Relaxed structures from a DFT study of the etch step *Al + *OH + HF(g) + NH3(g) → *Al-F + H2O(g) + NH3(g) (HF turning OH into H2O, with NH3 as the proton's relay) on AlN(0001), with OH on three in four of the top Al atoms and H2O on the rest

They can include metastable forms, forms that only their symmetry keeps from distorting, and reference structures, such as a clean host or a free molecule. Many lattices were held, and may come from another functional. Learned potentials proposed many of the starting structures, and made any amorphous part.

A slab (48 Al, 1 F, 28 H, 49 N and 12 O atoms), relaxed in r2SCAN+rVV10 with the first 57 atoms held:
138
Lattice="10.7517 0 0 -5.3759 9.3113 0 0 0 27.5" pbc="T T F"
H 1.787 0.009 6
H -0.886 1.552 6
H 1.787 3.095 6.001
H 7.163 3.113 6
H 4.49 4.656 6.001
H 1.787 6.216 6.001
H 7.163 6.198 6.001
H -0.886 7.76 6.001
H 1.787 9.302 6.001
N 7.169 0.002 7.023
N 4.48 1.552 7.023
N 9.854 1.552 7.022
N 1.793 3.105 7.023
N 7.169 3.102 7.023
N -0.896 4.656 7.023
N 4.478 4.656 7.023
N -3.583 6.209 7.023
N 1.793 6.206 7.023
N -0.898 7.76 7.023
N 4.48 7.759 7.023
N -3.583 9.31 7.023
Al 3.62 0.064 7.588
Al 0.896 1.552 7.617
Al 6.199 1.552 7.587
Al 3.621 3.04 7.587
Al -1.755 3.167 7.588
Al 0.823 4.656 7.587
Al 6.272 4.655 7.617
Al -1.755 6.144 7.587
Al 3.62 6.271 7.587
Al 0.896 7.76 7.617
Al 6.199 7.759 7.587
Al 3.621 9.248 7.588
N 3.584 0 9.482
N 8.96 0 9.482
N 0.896 1.552 9.482
N 6.272 1.552 9.482
N -1.792 3.104 9.482
N 3.584 3.104 9.482
N 0.896 4.656 9.482
N 6.272 4.656 9.482
N -1.792 6.207 9.482
N 3.584 6.207 9.482
N -4.48 7.759 9.482
N 0.896 7.759 9.482
Al 1.792 0 10.071
Al 7.168 0 10.071
Al -0.896 1.552 10.071
Al 4.48 1.552 10.071
Al 1.792 3.104 10.071
Al 7.168 3.104 10.071
Al -0.896 4.656 10.071
Al 4.48 4.656 10.071
Al -3.584 6.207 10.071
Al 1.792 6.207 10.071
Al -0.896 7.759 10.071
Al 4.48 7.759 10.071
N -0.897 1.554 11.941
N 7.156 3.106 11.935
N 4.48 4.655 11.947
N 4.49 7.756 11.943
N 1.788 9.299 11.945
N 1.789 0.003 11.956
N 4.476 1.553 11.951
N 1.793 3.106 11.954
N -0.89 4.662 11.957
N -3.575 6.201 11.951
N 1.788 6.209 11.961
N -0.892 7.762 11.966
Al 8.944 3.111 12.535
Al 3.584 9.302 12.538
Al 3.584 0.007 12.567
Al 6.272 1.548 12.555
Al 0.892 1.561 12.553
Al 3.587 3.106 12.58
Al 0.899 4.653 12.59
Al 6.268 4.655 12.57
Al -1.789 6.207 12.587
Al 3.59 6.209 12.564
Al -4.473 7.746 12.566
Al 0.899 7.757 12.592
N 6.275 1.534 14.418
N 0.872 1.56 14.433
N 8.93 3.104 14.395
N 6.265 4.655 14.431
N 3.601 6.224 14.43
N -4.457 7.742 14.449
N 3.592 9.303 14.405
N 3.565 0.012 14.458
N 3.589 3.104 14.466
N 0.903 4.644 14.489
N -1.778 6.209 14.49
N 0.898 7.761 14.493
Al 9.823 1.559 14.94
Al 1.771 0.002 14.984
Al 4.499 7.766 15.046
Al 7.192 0.013 15.055
Al 4.5 1.55 15.064
Al 1.803 3.082 15.092
Al 7.136 3.095 15.055
Al -0.91 4.623 15.055
Al 4.488 4.664 15.066
Al 1.821 6.208 15.078
Al 7.165 6.176 15.092
Al -0.902 7.773 15.053
O 1.504 0.055 16.81
O 7.535 0.168 16.791
O 4.584 1.347 16.815
O 9.622 1.698 16.778
O 1.84 2.75 16.84
O 6.97 3.017 16.797
O -0.956 4.329 16.791
O 4.35 4.731 16.82
O 7.053 5.93 16.815
O 2.082 6.193 16.823
O -0.962 7.948 16.836
O 4.707 8.033 16.784
H 8.746 1.213 16.983
H -1.221 2.681 16.994
H 2.969 5.774 16.977
H -4.774 8.897 17.01
H 1.512 1.015 17.09
H -0.944 8.895 17.115
H 5.227 1.982 17.182
H 2.727 2.879 17.208
H 7 3.907 17.178
H 5.112 5.174 17.224
H 3.893 8.276 17.246
H 6.8 0.469 17.335
H -1.464 4.935 17.352
H -3.205 6.405 17.493
H -1.203 7.205 17.711
H 1.377 5.59 17.932
H 0.711 4.095 18.308
F -1.482 6.423 18.525
N 0.855 5.017 18.729
H -0.057 5.479 18.886
H 1.404 4.956 19.579

A slab (48 Al, 1 F, 28 H, 49 N and 12 O atoms), relaxed in r2SCAN+rVV10 with the first 57 atoms held:
138
Lattice="10.7517 0 0 -5.3759 9.3113 0 0 0 27.5" pbc="T T F"
H 1.787 0.009 6
H -0.886 1.552 6
H 1.787 3.095 6.001
H 7.163 3.113 6
H 4.49 4.656 6.001
H 1.787 6.216 6.001
H 7.163 6.198 6.001
H -0.886 7.76 6.001
H 1.787 9.302 6.001
N 7.169 0.002 7.023
N 4.48 1.552 7.023
N 9.854 1.552 7.022
N 1.793 3.105 7.023
N 7.169 3.102 7.023
N -0.896 4.656 7.023
N 4.478 4.656 7.023
N -3.583 6.209 7.023
N 1.793 6.206 7.023
N -0.898 7.76 7.023
N 4.48 7.759 7.023
N -3.583 9.31 7.023
Al 3.62 0.064 7.588
Al 0.896 1.552 7.617
Al 6.199 1.552 7.587
Al 3.621 3.04 7.587
Al -1.755 3.167 7.588
Al 0.823 4.656 7.587
Al 6.272 4.655 7.617
Al -1.755 6.144 7.587
Al 3.62 6.271 7.587
Al 0.896 7.76 7.617
Al 6.199 7.759 7.587
Al 3.621 9.248 7.588
N 3.584 0 9.482
N 8.96 0 9.482
N 0.896 1.552 9.482
N 6.272 1.552 9.482
N -1.792 3.104 9.482
N 3.584 3.104 9.482
N 0.896 4.656 9.482
N 6.272 4.656 9.482
N -1.792 6.207 9.482
N 3.584 6.207 9.482
N -4.48 7.759 9.482
N 0.896 7.759 9.482
Al 1.792 0 10.071
Al 7.168 0 10.071
Al -0.896 1.552 10.071
Al 4.48 1.552 10.071
Al 1.792 3.104 10.071
Al 7.168 3.104 10.071
Al -0.896 4.656 10.071
Al 4.48 4.656 10.071
Al -3.584 6.207 10.071
Al 1.792 6.207 10.071
Al -0.896 7.759 10.071
Al 4.48 7.759 10.071
N -0.898 1.561 11.945
N 1.792 3.104 11.947
N 7.163 3.108 11.94
N -3.578 6.2 11.946
N 4.481 7.752 11.945
N 1.79 9.304 11.94
N 4.475 1.546 11.959
N -0.889 4.665 11.957
N 4.477 4.662 11.951
N 1.781 6.207 11.959
N -0.886 7.756 11.964
N -3.579 9.307 11.957
Al 6.277 1.549 12.546
Al 0.896 1.556 12.536
Al 3.583 9.307 12.53
Al -1.798 3.127 12.561
Al 3.583 3.109 12.557
Al 0.897 4.652 12.598
Al 6.27 4.655 12.56
Al -1.789 6.208 12.594
Al 3.566 6.211 12.581
Al 6.272 7.743 12.55
Al 0.904 7.76 12.596
Al -1.781 9.295 12.585
N 8.973 0.002 14.397
N 0.885 1.54 14.409
N 6.277 1.547 14.416
N -1.804 3.13 14.431
N 3.59 3.109 14.438
N 6.265 4.649 14.428
N 6.274 7.738 14.432
N 0.915 4.611 14.49
N -1.812 6.211 14.479
N 3.554 6.222 14.46
N 0.936 7.792 14.478
N -1.788 9.285 14.491
Al 9.841 1.565 14.925
Al 7.203 0.028 15.038
Al 4.493 1.559 14.997
Al 7.152 3.101 15.04
Al 4.482 4.667 15.024
Al 4.48 7.765 15.023
Al -3.599 9.293 14.955
Al 1.806 3.059 15.059
Al 7.154 6.181 15.057
Al -0.876 4.683 15.165
Al 1.731 6.196 15.164
Al -0.833 7.694 15.167
F -0.008 6.275 16.276
O 1.483 0.021 16.791
O 7.422 0.156 16.806
O 4.499 1.552 16.792
O 9.729 1.605 16.769
O 1.908 2.687 16.805
O 6.94 2.936 16.79
O -1.041 4.054 16.846
O 4.456 4.771 16.805
O 7.038 5.996 16.805
O 4.696 7.998 16.776
O 2.357 6.06 16.902
O -0.949 8.391 16.933
H 4.477 0.126 17.03
H 1.472 0.988 17.047
H 8.887 1.125 17
H -1.09 2.644 16.989
H 3.301 5.577 16.984
H -4.814 8.883 16.964
H 5.225 2.127 17.111
H 2.84 2.584 17.071
H 5.272 5.212 17.111
H 6.981 0.94 17.166
H 7.191 3.735 17.272
H 3.894 8.238 17.257
H -3.548 6.747 17.38
H -0.587 4.594 17.498
H -0.272 7.994 17.495
H 1.768 5.694 17.618
H 1.339 3.754 18.319
N 1.218 4.586 18.911
H 0.39 4.456 19.483
H 2.006 4.611 19.551

A slab (48 Al, 1 F, 28 H, 49 N and 12 O atoms), relaxed in r2SCAN+rVV10 with the first 57 atoms held:
138
Lattice="10.7517 0 0 -5.3759 9.3113 0 0 0 27.5" pbc="T T F"
H 1.787 0.009 6
H -0.886 1.552 6
H 1.787 3.095 6.001
H 7.163 3.113 6
H 4.49 4.656 6.001
H 1.787 6.216 6.001
H 7.163 6.198 6.001
H -0.886 7.76 6.001
H 1.787 9.302 6.001
N 7.169 0.002 7.023
N 4.48 1.552 7.023
N 9.854 1.552 7.022
N 1.793 3.105 7.023
N 7.169 3.102 7.023
N -0.896 4.656 7.023
N 4.478 4.656 7.023
N -3.583 6.209 7.023
N 1.793 6.206 7.023
N -0.898 7.76 7.023
N 4.48 7.759 7.023
N -3.583 9.31 7.023
Al 3.62 0.064 7.588
Al 0.896 1.552 7.617
Al 6.199 1.552 7.587
Al 3.621 3.04 7.587
Al -1.755 3.167 7.588
Al 0.823 4.656 7.587
Al 6.272 4.655 7.617
Al -1.755 6.144 7.587
Al 3.62 6.271 7.587
Al 0.896 7.76 7.617
Al 6.199 7.759 7.587
Al 3.621 9.248 7.588
N 3.584 0 9.482
N 8.96 0 9.482
N 0.896 1.552 9.482
N 6.272 1.552 9.482
N -1.792 3.104 9.482
N 3.584 3.104 9.482
N 0.896 4.656 9.482
N 6.272 4.656 9.482
N -1.792 6.207 9.482
N 3.584 6.207 9.482
N -4.48 7.759 9.482
N 0.896 7.759 9.482
Al 1.792 0 10.071
Al 7.168 0 10.071
Al -0.896 1.552 10.071
Al 4.48 1.552 10.071
Al 1.792 3.104 10.071
Al 7.168 3.104 10.071
Al -0.896 4.656 10.071
Al 4.48 4.656 10.071
Al -3.584 6.207 10.071
Al 1.792 6.207 10.071
Al -0.896 7.759 10.071
Al 4.48 7.759 10.071
N 4.484 1.549 11.949
N -0.891 4.648 11.948
N 7.169 6.2 11.942
N 4.481 7.752 11.944
N 1.779 0.012 11.951
N -0.894 1.553 11.951
N 1.793 3.106 11.962
N 7.163 3.109 11.951
N 4.487 4.654 11.951
N 1.786 6.213 11.954
N -0.898 7.765 11.953
N 1.794 9.306 11.954
Al -1.791 6.196 12.548
Al 3.569 0.009 12.557
Al 0.886 1.562 12.584
Al 6.276 1.554 12.563
Al 3.595 3.101 12.562
Al 8.955 3.102 12.575
Al 0.893 4.662 12.579
Al 6.276 4.659 12.585
Al 3.584 6.204 12.565
Al 0.892 7.761 12.567
Al 6.274 7.752 12.553
Al 3.596 9.305 12.559
N 3.55 0.01 14.439
N 6.283 1.54 14.445
N 3.611 3.088 14.441
N 8.947 3.1 14.447
N -1.776 6.197 14.412
N 3.58 6.195 14.439
N -4.469 7.747 14.416
N 3.6 9.289 14.433
N 0.879 1.58 14.481
N 0.902 4.669 14.471
N 6.281 4.669 14.47
N 0.874 7.773 14.461
Al 1.818 3.119 15.015
Al -0.927 7.754 14.968
Al -3.622 9.309 15.043
Al 1.812 9.309 14.993
Al 4.49 1.528 15.056
Al 9.823 1.548 15.086
Al 7.164 3.106 15.088
Al -0.903 4.648 15.079
Al 4.488 4.659 15.051
Al -3.56 6.223 15.069
Al 1.797 6.227 15.075
Al 4.499 7.735 15.058
O 4.577 1.274 16.817
O 9.514 1.398 16.804
O 6.893 3.055 16.826
O 2.049 3.22 16.789
O -1.092 4.715 16.8
O 4.362 4.653 16.823
O -3.287 6.363 16.82
O 1.873 6.551 16.809
O 4.66 7.729 16.809
O -1.163 7.821 16.795
O 2.001 9.119 16.82
O -3.8 9.202 16.798
H 2.886 3.695 17.028
H -2.073 7.349 16.984
H 2.029 8.105 17.01
H -4.593 8.645 17.013
H 8.237 0.249 17.089
H 5.412 1.66 17.144
H -2.747 5.604 17.119
H -1.148 8.768 17.076
H 5.149 4.258 17.233
H 4.836 6.855 17.182
H 7.696 2.955 17.35
H 2.587 6.112 17.285
H -0.715 1.856 17.48
H -0.562 4.269 17.471
H 1.235 3.161 17.643
H 2.029 0.524 17.917
H 3.35 1.501 18.316
F 0.45 2.983 18.46
N 2.506 1.124 18.772
H 1.846 1.865 19.029
H 2.752 0.55 19.57

A slab (48 Al, 1 F, 28 H, 49 N and 12 O atoms), relaxed in r2SCAN+rVV10 with the first 57 atoms held:
138
Lattice="10.7517 0 0 -5.3759 9.3113 0 0 0 27.5" pbc="T T F"
H 1.787 0.009 6
H -0.886 1.552 6
H 1.787 3.095 6.001
H 7.163 3.113 6
H 4.49 4.656 6.001
H 1.787 6.216 6.001
H 7.163 6.198 6.001
H -0.886 7.76 6.001
H 1.787 9.302 6.001
N 7.169 0.002 7.023
N 4.48 1.552 7.023
N 9.854 1.552 7.022
N 1.793 3.105 7.023
N 7.169 3.102 7.023
N -0.896 4.656 7.023
N 4.478 4.656 7.023
N -3.583 6.209 7.023
N 1.793 6.206 7.023
N -0.898 7.76 7.023
N 4.48 7.759 7.023
N -3.583 9.31 7.023
Al 3.62 0.064 7.588
Al 0.896 1.552 7.617
Al 6.199 1.552 7.587
Al 3.621 3.04 7.587
Al -1.755 3.167 7.588
Al 0.823 4.656 7.587
Al 6.272 4.655 7.617
Al -1.755 6.144 7.587
Al 3.62 6.271 7.587
Al 0.896 7.76 7.617
Al 6.199 7.759 7.587
Al 3.621 9.248 7.588
N 3.584 0 9.482
N 8.96 0 9.482
N 0.896 1.552 9.482
N 6.272 1.552 9.482
N -1.792 3.104 9.482
N 3.584 3.104 9.482
N 0.896 4.656 9.482
N 6.272 4.656 9.482
N -1.792 6.207 9.482
N 3.584 6.207 9.482
N -4.48 7.759 9.482
N 0.896 7.759 9.482
Al 1.792 0 10.071
Al 7.168 0 10.071
Al -0.896 1.552 10.071
Al 4.48 1.552 10.071
Al 1.792 3.104 10.071
Al 7.168 3.104 10.071
Al -0.896 4.656 10.071
Al 4.48 4.656 10.071
Al -3.584 6.207 10.071
Al 1.792 6.207 10.071
Al -0.896 7.759 10.071
Al 4.48 7.759 10.071
N 7.176 0.001 11.945
N 4.483 1.545 11.95
N -0.885 1.559 11.95
N 7.162 3.109 11.944
N -0.897 4.658 11.949
N 4.483 4.654 11.949
N 1.781 6.206 11.95
N 4.476 7.748 11.946
N 1.782 0.005 11.96
N 1.793 3.101 11.962
N -3.579 6.208 11.95
N -0.893 7.765 11.958
Al 8.976 0 12.546
Al 3.575 0.005 12.567
Al 0.896 1.556 12.593
Al 6.277 1.553 12.559
Al 3.595 3.098 12.561
Al 8.954 3.109 12.561
Al 0.887 4.655 12.577
Al 6.275 4.661 12.571
Al -1.788 6.206 12.57
Al 3.572 6.199 12.566
Al 0.904 7.765 12.558
Al 6.264 7.752 12.568
N 8.993 0.001 14.412
N 6.288 1.542 14.44
N 3.612 3.082 14.437
N 8.939 3.114 14.425
N 6.276 4.67 14.443
N 3.545 6.181 14.444
N 6.246 7.745 14.442
N 0.91 7.787 14.435
N 3.563 0.003 14.456
N 0.899 1.563 14.5
N 0.88 4.648 14.466
N -1.774 6.219 14.458
Al 7.213 0.011 14.997
Al 1.821 3.116 15.031
Al 4.488 4.657 15.037
Al 4.455 7.738 15.047
Al -0.892 7.777 14.99
Al 4.499 1.532 15.058
Al 9.836 1.567 15.059
Al 7.157 3.111 15.058
Al -0.919 4.643 15.088
Al -3.582 6.218 15.069
Al 1.758 6.212 15.074
Al -3.614 9.288 15.07
O 4.671 1.314 16.827
O 9.588 1.583 16.802
O 6.909 3.029 16.8
O 2.113 3.262 16.791
O -1.178 4.507 16.818
O 4.37 4.65 16.802
O -3.544 6.373 16.812
O 1.391 6.45 16.789
O 4.161 7.739 16.782
O -0.654 7.942 16.817
O -3.641 9.101 16.82
O 2.168 9.31 16.825
H 3.015 3.678 16.939
H 8.191 0.773 16.995
H 0.214 7.414 17.017
H 2.843 8.535 16.978
H -0.57 8.916 17.041
H 5.473 1.788 17.124
H -1.195 2.495 17.135
H -3.681 8.145 17.063
H 5.188 4.33 17.211
H -2.777 5.938 17.21
H 4.213 6.866 17.195
H 7.562 3.512 17.32
H -0.491 4.62 17.496
H 1.447 5.776 17.482
H 1.437 3.766 17.676
H 2.052 0.574 17.89
H 3.397 1.534 18.223
F 0.926 4.278 18.516
N 2.519 1.254 18.693
H 1.942 2.072 18.872
H 2.713 0.759 19.556

A slab (48 Al, 1 F, 28 H, 49 N and 12 O atoms), relaxed in r2SCAN+rVV10 with the first 57 atoms held:
138
Lattice="10.7517 0 0 -5.3759 9.3113 0 0 0 27.5" pbc="T T F"
H 1.787 0.009 6
H -0.886 1.552 6
H 1.787 3.095 6.001
H 7.163 3.113 6
H 4.49 4.656 6.001
H 1.787 6.216 6.001
H 7.163 6.198 6.001
H -0.886 7.76 6.001
H 1.787 9.302 6.001
N 7.169 0.002 7.023
N 4.48 1.552 7.023
N 9.854 1.552 7.022
N 1.793 3.105 7.023
N 7.169 3.102 7.023
N -0.896 4.656 7.023
N 4.478 4.656 7.023
N -3.583 6.209 7.023
N 1.793 6.206 7.023
N -0.898 7.76 7.023
N 4.48 7.759 7.023
N -3.583 9.31 7.023
Al 3.62 0.064 7.588
Al 0.896 1.552 7.617
Al 6.199 1.552 7.587
Al 3.621 3.04 7.587
Al -1.755 3.167 7.588
Al 0.823 4.656 7.587
Al 6.272 4.655 7.617
Al -1.755 6.144 7.587
Al 3.62 6.271 7.587
Al 0.896 7.76 7.617
Al 6.199 7.759 7.587
Al 3.621 9.248 7.588
N 3.584 0 9.482
N 8.96 0 9.482
N 0.896 1.552 9.482
N 6.272 1.552 9.482
N -1.792 3.104 9.482
N 3.584 3.104 9.482
N 0.896 4.656 9.482
N 6.272 4.656 9.482
N -1.792 6.207 9.482
N 3.584 6.207 9.482
N -4.48 7.759 9.482
N 0.896 7.759 9.482
Al 1.792 0 10.071
Al 7.168 0 10.071
Al -0.896 1.552 10.071
Al 4.48 1.552 10.071
Al 1.792 3.104 10.071
Al 7.168 3.104 10.071
Al -0.896 4.656 10.071
Al 4.48 4.656 10.071
Al -3.584 6.207 10.071
Al 1.792 6.207 10.071
Al -0.896 7.759 10.071
Al 4.48 7.759 10.071
N 1.78 0.012 11.948
N 9.848 1.56 11.948
N 7.169 6.196 11.938
N 4.483 7.752 11.941
N 4.487 1.555 11.955
N 1.797 3.1 11.956
N 7.166 3.108 11.954
N -0.885 4.648 11.952
N 4.482 4.652 11.954
N 1.788 6.212 11.956
N -0.896 7.766 11.95
N 1.789 9.306 11.956
Al 3.576 0.013 12.545
Al -1.79 6.197 12.54
Al 6.277 7.748 12.538
Al 3.593 9.305 12.546
Al 0.878 1.566 12.569
Al 6.279 1.559 12.577
Al 3.59 3.102 12.586
Al 8.952 3.111 12.588
Al 0.906 4.651 12.581
Al 6.271 4.655 12.584
Al 3.586 6.204 12.567
Al 0.893 7.757 12.571
N 3.549 0.012 14.427
N 0.851 1.565 14.449
N -1.778 6.203 14.402
N 3.585 6.211 14.441
N -4.459 7.745 14.406
N 3.596 9.286 14.412
N 6.293 1.546 14.467
N 3.6 3.089 14.475
N 8.946 3.125 14.478
N 0.929 4.649 14.466
N 6.272 4.668 14.458
N 0.871 7.763 14.471
Al 1.751 0.005 14.959
Al -3.561 6.206 15.048
Al 4.504 7.746 15.032
Al -0.934 7.759 14.969
Al 1.813 9.301 14.997
Al 4.493 1.528 15.073
Al 9.803 1.552 15.073
Al 1.798 3.081 15.084
Al 7.156 3.124 15.128
Al -0.877 4.666 15.067
Al 4.483 4.667 15.079
Al 1.806 6.211 15.067
O 4.506 1.179 16.803
O 9.503 1.303 16.779
O 1.838 2.796 16.837
O 6.883 3.221 16.842
O -0.817 4.771 16.803
O 4.401 4.794 16.828
O -3.349 6.406 16.802
O 1.849 6.412 16.827
O -1.194 7.836 16.793
O 4.74 7.827 16.793
O 2.042 9.115 16.817
O -3.92 9.28 16.783
H 8.312 0.279 17.018
H -2.077 7.34 16.999
H -4.793 8.715 16.97
H 1.379 0.891 17.118
H -0.103 5.35 17.105
H 2.072 8.145 17.064
H -1.188 8.798 17.076
H 2.72 2.96 17.202
H 5.156 4.348 17.247
H -3.046 5.591 17.229
H 2.593 5.934 17.227
H 4.929 6.954 17.172
H 5.245 1.588 17.277
H 9.308 1.974 17.467
H 7.531 3.072 17.555
H 0.739 3.338 18.251
F 8.709 2.774 18.793
H -0.952 3.186 18.981
N 0.221 3.547 19.122
H 0.245 4.551 19.265
H 0.68 3.094 19.905

A slab (48 Al, 1 F, 23 H, 48 N and 11 O atoms), relaxed in r2SCAN+rVV10 with the first 57 atoms held:
131
Lattice="10.7517 0 0 -5.3759 9.3113 0 0 0 27.5" pbc="T T F"
H 1.787 0.009 6
H -0.886 1.552 6
H 1.787 3.095 6.001
H 7.163 3.113 6
H 4.49 4.656 6.001
H 1.787 6.216 6.001
H 7.163 6.198 6.001
H -0.886 7.76 6.001
H 1.787 9.302 6.001
N 7.169 0.002 7.023
N 4.48 1.552 7.023
N 9.854 1.552 7.022
N 1.793 3.105 7.023
N 7.169 3.102 7.023
N -0.896 4.656 7.023
N 4.478 4.656 7.023
N -3.583 6.209 7.023
N 1.793 6.206 7.023
N -0.898 7.76 7.023
N 4.48 7.759 7.023
N -3.583 9.31 7.023
Al 3.62 0.064 7.588
Al 0.896 1.552 7.617
Al 6.199 1.552 7.587
Al 3.621 3.04 7.587
Al -1.755 3.167 7.588
Al 0.823 4.656 7.587
Al 6.272 4.655 7.617
Al -1.755 6.144 7.587
Al 3.62 6.271 7.587
Al 0.896 7.76 7.617
Al 6.199 7.759 7.587
Al 3.621 9.248 7.588
N 3.584 0 9.482
N 8.96 0 9.482
N 0.896 1.552 9.482
N 6.272 1.552 9.482
N -1.792 3.104 9.482
N 3.584 3.104 9.482
N 0.896 4.656 9.482
N 6.272 4.656 9.482
N -1.792 6.207 9.482
N 3.584 6.207 9.482
N -4.48 7.759 9.482
N 0.896 7.759 9.482
Al 1.792 0 10.071
Al 7.168 0 10.071
Al -0.896 1.552 10.071
Al 4.48 1.552 10.071
Al 1.792 3.104 10.071
Al 7.168 3.104 10.071
Al -0.896 4.656 10.071
Al 4.48 4.656 10.071
Al -3.584 6.207 10.071
Al 1.792 6.207 10.071
Al -0.896 7.759 10.071
Al 4.48 7.759 10.071
N 4.476 1.548 11.948
N -0.9 1.558 11.942
N 1.793 3.103 11.947
N 7.155 3.112 11.939
N 1.793 9.309 11.939
N 1.786 0 11.954
N -0.89 4.66 11.955
N 4.476 4.661 11.954
N -3.575 6.199 11.957
N 1.794 6.21 11.959
N -0.893 7.758 11.964
N 4.486 7.75 11.952
Al 0.89 1.56 12.545
Al 8.943 3.115 12.547
Al 3.587 9.304 12.54
Al 3.58 0.004 12.559
Al 6.271 1.553 12.553
Al 3.587 3.104 12.571
Al 0.903 4.652 12.579
Al 6.262 4.656 12.583
Al -1.786 6.2 12.588
Al 3.585 6.209 12.593
Al 6.276 7.744 12.569
Al 0.907 7.764 12.567
N 6.268 1.545 14.417
N 0.871 1.554 14.418
N 3.59 3.087 14.442
N 8.926 3.115 14.414
N 6.249 4.661 14.45
N 0.912 7.781 14.446
N 3.598 9.309 14.406
N 0.918 4.641 14.464
N -1.762 6.202 14.498
N 3.578 6.226 14.493
N -4.461 7.741 14.452
N -1.813 9.307 14.455
Al 9.829 1.565 14.949
Al 1.765 0.002 14.978
Al 7.197 0.029 15.043
Al 4.49 1.55 15.047
Al -0.877 7.773 14.991
Al 1.807 3.074 15.072
Al 7.13 3.103 15.067
Al -0.882 4.615 15.079
Al 4.464 4.642 15.103
Al 1.78 6.21 15.064
Al 7.168 6.175 15.098
Al 4.5 7.776 15.069
F 1.458 6.306 16.74
O 1.558 0.082 16.808
O 7.452 0.164 16.791
O 4.538 1.226 16.793
O 9.714 1.701 16.788
O 1.826 2.72 16.797
O 7.014 2.969 16.805
O -0.824 4.255 16.807
O 4.223 4.459 16.814
O 7.102 5.967 16.817
O -0.745 8.034 16.827
O 4.696 8.039 16.801
H 8.847 1.288 17.046
H -1.032 2.713 17
H -4.707 8.955 17.042
H -0.746 9.071 17.013
H 1.599 1.061 17.069
H 6.894 0.838 17.202
H 2.57 3.15 17.247
H 7.058 3.833 17.24
H 0.082 7.637 17.171
H 4.998 1.911 17.3
H -0.016 4.513 17.265
H 3.9 8.312 17.275
H 4.636 5.108 17.394
H -3.133 6.492 17.43
